Relaxed crystal structures

Ta2SbO7 (R-3), relaxed in r2SCAN+rVV10:
{"group": "R-3", "cell": {"a": 5.619, "c": 14.234}, "sites": [["Ta", "6c", 0, 0, 0.3678], ["Sb", "3a", 0, 0, 0], ["O", "3b", 0, 0, 0.5], ["O", "18f", 0.0107, 0.3012, 0.7244]]}

Ta2SbO7 (Cc), relaxed in r2SCAN+rVV10:
{"group": "Cc", "cell": {"a": 36.642, "b": 4.844, "c": 5.468, "beta": 87.53}, "sites": [["Sb", "4a", 0.0499, 0.2529, 0.182], ["Ta", "4a", 0.1451, 0.7457, 0.5613], ["Ta", "4a", 0.2201, 0.7536, 0.8828], ["Ta", "4a", 0.3148, 0.2443, 0.2215], ["Ta", "4a", 0.3904, 0.2561, 0.5389], ["Sb", "4a", 0.472, 0.7157, 0.5785], ["O", "4a", -0.0034, 0.0997, 0.2455], ["O", "4a", 0.0282, 0.4534, 0.9028], ["O", "4a", 0.0614, 0.0683, 0.4856], ["O", "4a", 0.0991, 0.596, 0.6358], ["O", "4a", 0.1365, 0.9387, 0.2775], ["O", "4a", 0.169, 0.5744, 0.8769], ["O", "4a", 0.1995, 0.9265, 0.5584], ["O", "4a", 0.2323, 0.5586, 0.1547], ["O", "4a", 0.2687, 0.0963, 0.2981], ["O", "4a", 0.306, 0.4417, 0.9409], ["O", "4a", 0.3392, 0.0703, 0.5341], ["O", "4a", 0.3689, 0.4305, 0.2219], ["O", "4a", 0.4047, 0.0476, 0.806], ["O", "4a", 0.4364, 0.5732, 0.9543]]}

Ta2SbO7 (P1), relaxed in r2SCAN+rVV10:
{"group": "P1", "cell": {"a": 18.611, "b": 4.837, "c": 5.497, "alpha": 89.95, "beta": 85.69, "gamma": 82.45}, "sites": [["Ta", "1a", 0.1038, 0.2075, 0.182], ["Sb", "1a", 0.0978, 0.7032, 0.6828], ["Ta", "1a", 0.2911, 0.6075, 0.6101], ["Ta", "1a", 0.2938, 0.1164, 0.1081], ["Ta", "1a", 0.4419, 0.5434, 0.912], ["Ta", "1a", 0.4415, 0.0352, 0.4146], ["Ta", "1a", 0.6294, 0.9398, 0.227], ["Ta", "1a", 0.6301, 0.4486, 0.7306], ["Sb", "1a", 0.7769, 0.8795, 0.5223], ["Ta", "1a", 0.7827, 0.376, 0.0237], ["Sb", "1a", 0.9403, 0.2516, 0.5532], ["Sb", "1a", 0.9444, 0.8189, 0.0586], ["O", "1a", 0.9925, 0.1073, 0.224], ["O", "1a", 0.9928, 0.9202, 0.722], ["O", "1a", 0.0589, 0.5412, -0.0128], ["O", "1a", 0.059, 0.4315, 0.4824], ["O", "1a", 0.1224, 0.9009, 0.3909], ["O", "1a", 0.1204, 1.0031, 0.8897], ["O", "1a", 0.198, 0.5115, 0.6807], ["O", "1a", 0.1999, 0.3113, 0.1795], ["O", "1a", 0.2752, 0.8157, 0.3315], ["O", "1a", 0.2748, 0.9307, 0.8312], ["O", "1a", 0.339, 0.4143, 0.9172], ["O", "1a", 0.339, 0.268, 0.4191], ["O", "1a", 0.3998, 0.7385, 0.595], ["O", "1a", 0.4002, 0.8837, 0.0943], ["O", "1a", 0.4646, 0.3355, 0.1816], ["O", "1a", 0.4651, 0.2201, 0.6823], ["O", "1a", 0.5377, 0.8376, 0.321], ["O", "1a", 0.5378, 0.6448, 0.8188], ["O", "1a", 0.6104, 0.1475, 0.9539], ["O", "1a", 0.6116, 0.2628, 0.4545], ["O", "1a", 0.6774, 0.7445, 0.5401], ["O", "1a", 0.6764, 0.6021, 0.0389], ["O", "1a", 0.7369, 0.0708, 0.2244], ["O", "1a", 0.7366, 0.2127, 0.7253], ["O", "1a", 0.8076, 0.6623, 0.8016], ["O", "1a", 0.807, 0.551, 0.3053], ["O", "1a", 0.8719, 0.1533, 0.9425], ["O", "1a", 0.8723, 0.9877, 0.4391]]}

Ta2SbO7 (Pna21), relaxed in r2SCAN+rVV10:
{"group": "Pna2_1", "cell": {"a": 5.496, "b": 4.837, "c": 36.647}, "sites": [["Ta", "4a", 0.0556, 0.9954, 0.1479], ["Ta", "4a", 0.3997, 0.0033, 0.2227], ["Ta", "4a", 0.7578, 0.4961, 0.317], ["Sb", "4a", 0.0907, 0.4972, 0.3922], ["Sb", "4a", 0.1691, 0.9638, 0.4733], ["Ta", "4a", 0.828, 0.0096, 0.5529], ["O", "4a", 0.1172, 0.8455, 0.102], ["O", "4a", 0.7724, 0.1911, 0.1391], ["O", "4a", 0.3776, 0.8231, 0.1718], ["O", "4a", 0.0699, 0.1778, 0.2022], ["O", "4a", 0.6728, 0.8072, 0.2351], ["O", "4a", 0.8288, 0.3459, 0.2714], ["O", "4a", 0.4766, 0.6903, 0.308], ["O", "4a", 0.0806, 0.324, 0.341], ["O", "4a", 0.7822, 0.6759, 0.3712], ["O", "4a", 0.3866, 0.3166, 0.4075], ["O", "4a", 0.5301, 0.8397, 0.4393], ["O", "4a", 0.851, 0.8382, 0.4996], ["O", "4a", 0.6409, 0.3107, 0.5323], ["O", "4a", 0.0568, 0.7012, 0.5637]]}

Ta2SbO7 (C2/c), relaxed in r2SCAN+rVV10:
{"group": "C2/c", "cell": {"a": 37.136, "b": 4.855, "c": 5.443, "beta": 92.81}, "sites": [["Ta", "8f", 0.0792, 0.2484, 0.1896], ["Ta", "8f", 0.1542, 0.2481, 0.8795], ["Sb", "4c", 0.25, 0.25, 0], ["Sb", "4e", 0, 0.7054, 0.25], ["O", "8f", 0.0302, 0.4153, 0.093], ["O", "8f", 0.0614, 0.0494, 0.4511], ["O", "8f", 0.0958, 0.4305, 0.8665], ["O", "8f", 0.1273, 0.0725, 0.1816], ["O", "8f", 0.1592, 0.4322, 0.5808], ["O", "8f", 0.1976, 0.1024, 0.9524], ["O", "8f", 0.2344, 0.4402, 0.2924]]}

Ta2SbO7 (P1), relaxed in r2SCAN+rVV10:
{"group": "P1", "cell": {"a": 36.657, "b": 4.833, "c": 5.494, "alpha": 90.03, "beta": 91.27, "gamma": 89.97}, "sites": [["Ta", "1a", 0.0459, 0.745, 0.658], ["Ta", "1a", 0.0471, 0.2544, 0.1569], ["Ta", "1a", 0.1214, 0.7548, 0.0114], ["Ta", "1a", 0.1213, 0.2476, 0.5131], ["Ta", "1a", 0.2159, 0.2474, 0.3931], ["Ta", "1a", 0.216, 0.7573, 0.8932], ["Ta", "1a", 0.2908, 0.2555, 0.7487], ["Ta", "1a", 0.2908, 0.7482, 0.2487], ["Ta", "1a", 0.3854, 0.747, 0.1297], ["Ta", "1a", 0.3854, 0.2569, 0.6297], ["Ta", "1a", 0.4603, 0.7553, 0.4853], ["Ta", "1a", 0.4602, 0.2477, 0.9854], ["Ta", "1a", 0.5545, 0.2461, 0.8604], ["Ta", "1a", 0.5548, 0.7557, 0.3642], ["Ta", "1a", 0.6314, 0.759, 0.7068], ["Ta", "1a", 0.953, 0.248, 0.2453], ["Sb", "1a", 0.6287, 0.2594, 0.2036], ["Sb", "1a", 0.7105, 0.715, 0.2936], ["Sb", "1a", 0.712, 0.2786, 0.793], ["Sb", "1a", 0.7903, 0.7563, 0.9692], ["Sb", "1a", 0.7905, 0.2478, 0.4677], ["Sb", "1a", 0.8721, 0.2209, 0.9007], ["Sb", "1a", 0.8721, 0.787, 0.394], ["Sb", "1a", 0.95, 0.743, 0.7433], ["O", "1a", -0.0001, 0.5976, 0.711], ["O", "1a", 0.0008, 0.4072, 0.2115], ["O", "1a", 0.0376, 0.9427, 0.3731], ["O", "1a", 0.0375, 0.0613, 0.8725], ["O", "1a", 0.0702, 0.5752, 0.9824], ["O", "1a", 0.0702, 0.4286, 0.4841], ["O", "1a", 0.1005, 0.9299, 0.6799], ["O", "1a", 0.1006, 0.0753, 0.1793], ["O", "1a", 0.1332, 0.56, 0.2882], ["O", "1a", 0.1335, 0.4442, 0.7885], ["O", "1a", 0.1697, 0.0992, 0.4493], ["O", "1a", 0.1698, 0.9057, 0.9497], ["O", "1a", 0.207, 0.4429, 0.109], ["O", "1a", 0.207, 0.5618, 0.6091], ["O", "1a", 0.2396, 0.0756, 0.7197], ["O", "1a", 0.2396, 0.9289, 0.2198], ["O", "1a", 0.27, 0.4295, 0.4163], ["O", "1a", 0.27, 0.5748, 0.9162], ["O", "1a", 0.3028, 0.0598, 0.0248], ["O", "1a", 0.3028, 0.9442, 0.5248], ["O", "1a", 0.3392, 0.5986, 0.1861], ["O", "1a", 0.3392, 0.4052, 0.6862], ["O", "1a", 0.3765, 0.9424, 0.8457], ["O", "1a", 0.3764, 0.0613, 0.3457], ["O", "1a", 0.409, 0.5751, 0.4563], ["O", "1a", 0.4091, 0.4283, 0.9563], ["O", "1a", 0.4394, 0.9289, 0.1528], ["O", "1a", 0.4394, 0.0742, 0.6528], ["O", "1a", 0.4723, 0.559, 0.7612], ["O", "1a", 0.4722, 0.4435, 0.2614], ["O", "1a", 0.5086, 0.0969, 0.9233], ["O", "1a", 0.5086, 0.905, 0.4214], ["O", "1a", 0.5452, 0.4436, 0.58], ["O", "1a", 0.5458, 0.5603, 0.0808], ["O", "1a", 0.5788, 0.0748, 0.1886], ["O", "1a", 0.5783, 0.9314, 0.687], ["O", "1a", 0.6088, 0.4304, 0.8921], ["O", "1a", 0.6086, 0.573, 0.3928], ["O", "1a", 0.6442, 0.0588, 0.4937], ["O", "1a", 0.6438, 0.9453, 0.9969], ["O", "1a", 0.6766, 0.5834, 0.6542], ["O", "1a", 0.6769, 0.4135, 0.1517], ["O", "1a", 0.737, 0.5919, 0.9768], ["O", "1a", 0.7374, 0.4092, 0.4765], ["O", "1a", 0.7684, 0.0599, 0.7585], ["O", "1a", 0.7683, 0.946, 0.2572], ["O", "1a", 0.8043, 0.4429, 0.1773], ["O", "1a", 0.804, 0.5621, 0.6777], ["O", "1a", 0.8378, 0.089, 0.5309], ["O", "1a", 0.8377, 0.9154, 0.0309], ["O", "1a", 0.8979, 0.093, 0.2209], ["O", "1a", 0.8977, 0.9124, 0.7219], ["O", "1a", 0.9309, 0.5606, 0.445], ["O", "1a", 0.9305, 0.4474, 0.9477], ["O", "1a", 0.9629, 0.9478, 0.0329], ["O", "1a", 0.9624, 0.0556, 0.5345]]}

Ta2SbO7 (Cc), relaxed in r2SCAN+rVV10:
{"group": "Cc", "cell": {"a": 37.076, "b": 4.828, "c": 5.505, "beta": 83.64}, "sites": [["Ta", "4a", 0.0459, 0.7454, 0.964], ["Ta", "4a", 0.1203, 0.7531, 0.5645], ["Ta", "4a", 0.2142, 0.245, 0.1337], ["Sb", "4a", 0.2894, 0.2493, 0.751], ["Sb", "4a", 0.372, 0.7127, 0.8225], ["Ta", "4a", 0.4513, 0.7596, 0.4209], ["O", "4a", 0.0003, 0.5954, 0.9372], ["O", "4a", 0.0372, 0.9411, 0.2536], ["O", "4a", 0.0698, 0.5729, 0.6245], ["O", "4a", 0.1, 0.928, 0.9093], ["O", "4a", 0.1328, 0.5569, 0.2828], ["O", "4a", 0.1688, 0.0951, 0.0991], ["O", "4a", 0.2053, 0.442, 0.4204], ["O", "4a", 0.2383, 0.0732, 0.7952], ["O", "4a", 0.2683, 0.43, 0.0684], ["O", "4a", 0.3039, 0.0604, 0.4457], ["O", "4a", 0.3372, 0.5862, 0.2066], ["O", "4a", 0.3981, 0.5898, 0.4826], ["O", "4a", 0.4311, 0.0603, 0.2481], ["O", "4a", 0.462, 0.4516, 0.6417]]}

Ta2SbO7 (P21), relaxed in r2SCAN+rVV10:
{"group": "P2_1", "cell": {"a": 4.833, "b": 36.684, "c": 5.494, "beta": 89.99}, "sites": [["Ta", "2a", 0.9956, 0.1491, 0.0597], ["Ta", "2a", 0.5052, 0.1479, 0.5608], ["Ta", "2a", 0.0026, 0.2232, 0.4049], ["Ta", "2a", 0.4947, 0.2233, 0.9034], ["Ta", "2a", 0.4916, 0.3174, 0.7642], ["Ta", "2a", 0.0011, 0.3176, 0.2682], ["Ta", "2a", 0.0047, 0.3943, 0.5995], ["Ta", "2a", -0.0024, 0.5552, 0.8388], ["Sb", "2a", 0.5055, 0.3914, 0.097], ["Sb", "2a", 0.4915, 0.5522, 0.338], ["Sb", "2a", 0.9609, 0.4733, 0.1694], ["Sb", "2a", 0.5281, 0.4754, 0.6756], ["O", "2a", 0.8432, 0.1027, 0.122], ["O", "2a", 0.6531, 0.1018, 0.6207], ["O", "2a", 0.1891, 0.1393, 0.7775], ["O", "2a", 0.3071, 0.1393, 0.278], ["O", "2a", 0.8214, 0.1719, 0.3839], ["O", "2a", 0.6747, 0.1719, 0.8824], ["O", "2a", 0.1744, 0.2023, 0.0747], ["O", "2a", 0.3199, 0.2022, 0.5753], ["O", "2a", 0.8053, 0.2352, 0.6791], ["O", "2a", 0.6895, 0.2348, 0.1789], ["O", "2a", 0.3426, 0.2714, 0.8353], ["O", "2a", 0.1508, 0.2714, 0.333], ["O", "2a", 0.6895, 0.3078, 0.4862], ["O", "2a", 0.8058, 0.3084, 0.9871], ["O", "2a", 0.3205, 0.3414, 0.0897], ["O", "2a", 0.1773, 0.3409, 0.5881], ["O", "2a", 0.6764, 0.3713, 0.7887], ["O", "2a", 0.8186, 0.3711, 0.2896], ["O", "2a", 0.3042, 0.4068, 0.3843], ["O", "2a", 0.1917, 0.4064, 0.8879], ["O", "2a", 0.8275, 0.4391, 0.5411], ["O", "2a", 0.6615, 0.4392, 0.0379], ["O", "2a", 0.8415, 0.4996, 0.8534], ["O", "2a", 0.6555, 0.4997, 0.3512], ["O", "2a", 0.3115, 0.5326, 0.6348], ["O", "2a", 0.1967, 0.5326, 0.1305], ["O", "2a", 0.6964, 0.5649, 0.0499], ["O", "2a", 0.8061, 0.5639, 0.5487]]}

SnTa4WO14 (Cc), no spin, relaxed in r2SCAN+rVV10:
{"group": "Cc", "cell": {"a": 36.602, "b": 4.881, "c": 5.503, "beta": 87.2}, "sites": [["W", "4a", 0.0506, 0.2523, 0.235], ["Ta", "4a", 0.1466, 0.747, 0.5571], ["Ta", "4a", 0.2209, 0.7534, 0.8827], ["Ta", "4a", 0.3157, 0.2456, 0.2174], ["Ta", "4a", 0.3906, 0.2563, 0.5385], ["Sn", "4a", 0.4699, 0.7281, 0.6129], ["O", "4a", 0.0036, 0.1027, 0.2355], ["O", "4a", 0.0367, 0.4498, 0.9096], ["O", "4a", 0.0646, 0.0488, 0.4816], ["O", "4a", 0.099, 0.6166, 0.6418], ["O", "4a", 0.137, 0.9389, 0.28], ["O", "4a", 0.1687, 0.5741, 0.8781], ["O", "4a", 0.1996, 0.9276, 0.5601], ["O", "4a", 0.2317, 0.5568, 0.1542], ["O", "4a", 0.2687, 0.0998, 0.2987], ["O", "4a", 0.3057, 0.4452, 0.9451], ["O", "4a", 0.3385, 0.0689, 0.5341], ["O", "4a", 0.3685, 0.4307, 0.2225], ["O", "4a", 0.4033, 0.0472, 0.8058], ["O", "4a", 0.4364, 0.5801, 0.9521]]}
